Relaxed structures: Pnma LaYO3(110) on P-3m1 CaMg2N2(0001)

1 cell of LaYO3(110) on 6 of CaMg2N2(0001), with [001] along [1-100]; the film is strained by +4.0% and +1.3% in the plane and −1.8% along its normal. The learned potential PET-MAD placed the film on the substrate, for up to three pairs of terminations. DFT then relaxed up to 6 Å on each side of the interface, with the rest of the substrate held and the rest of the film rigid, and the same atoms of each slab alone.

The strained slab of Pnma LaYO3(110) alone (16 La, 48 O and 16 Y atoms), relaxed in r2SCAN+rVV10:
80
Lattice="0 6.1023 0 -10.5694 0 0 0 0 33.6" pbc="T T F"
La -5.715 0.877 7.214
O -3.695 1.965 7.396
O -5.44 4.786 7.496
O -7.947 0.118 7.801
Y -2.119 1.011 8.475
Y -7.393 4.205 8.453
O -6.181 2.253 9.003
La -4.099 3.759 9.213
O -9.178 3.226 9.308
O -0.49 6.073 9.589
O -3.605 0.096 9.719
La -8.874 0.993 9.748
O -1.9 2.718 9.682
O -6.656 5.161 10.216
Y -0.264 4.053 10.605
Y -5.499 0.922 10.834
O -4.396 2.779 11.352
O -7.451 1.691 11.704
La -2.034 1.01 11.774
O -9.27 5.155 11.92
O -10.548 2.185 11.998
La -7.193 4.018 12.204
O -1.76 4.779 12.232
O -4.86 5.858 12.587
Y -9.014 0.937 13.155
Y -3.729 3.989 13.156
O -2.548 2.126 13.75
O -5.695 3.199 14.069
La -0.325 3.909 14.147
O -7.438 5.863 14.317
O -8.799 2.826 14.406
La -5.329 0.861 14.583
O -10.548 0.142 14.663
O -3.134 5.195 14.983
Y -1.941 0.936 15.579
Y -7.224 3.99 15.58
O -0.743 2.781 16.176
O -3.903 1.73 16.495
La -9.123 1.016 16.576
O -7.008 2.111 16.837
O -5.65 5.151 16.756
La -3.55 4.067 17.013
O -8.755 4.78 17.091
O -1.333 5.848 17.408
Y -5.434 0.937 18.005
Y -0.149 3.989 18.006
O -9.537 2.126 18.6
O -2.115 3.199 18.919
La -7.314 3.909 18.997
O -3.858 5.863 19.167
O -5.218 2.826 19.256
La -1.749 0.861 19.433
O -6.967 0.142 19.513
O -10.123 5.195 19.833
Y -8.93 0.936 20.429
Y -3.644 3.99 20.43
O -7.732 2.781 21.026
O -0.342 1.734 21.338
La -5.481 0.986 21.386
O -2.098 5.234 21.584
O -3.4 2.089 21.652
La -0.061 4.072 21.817
O -5.197 4.757 21.905
O -8.279 5.836 22.25
Y -7.159 3.984 22.769
Y -1.838 1.01 22.974
O -5.992 2.104 23.368
O -9.102 3.14 23.807
La -3.784 4.063 23.863
O -0.197 5.786 23.918
O -1.611 3.029 24.007
O -3.49 0.188 24.287
La -8.57 0.713 24.395
O -6.49 5.299 24.628
Y -5.278 1.175 25.141
Y -10.533 4.063 25.109
O -4.721 3.194 25.803
O -7.238 1.796 26.075
O -8.934 5.002 26.191
La -6.908 3.972 26.454
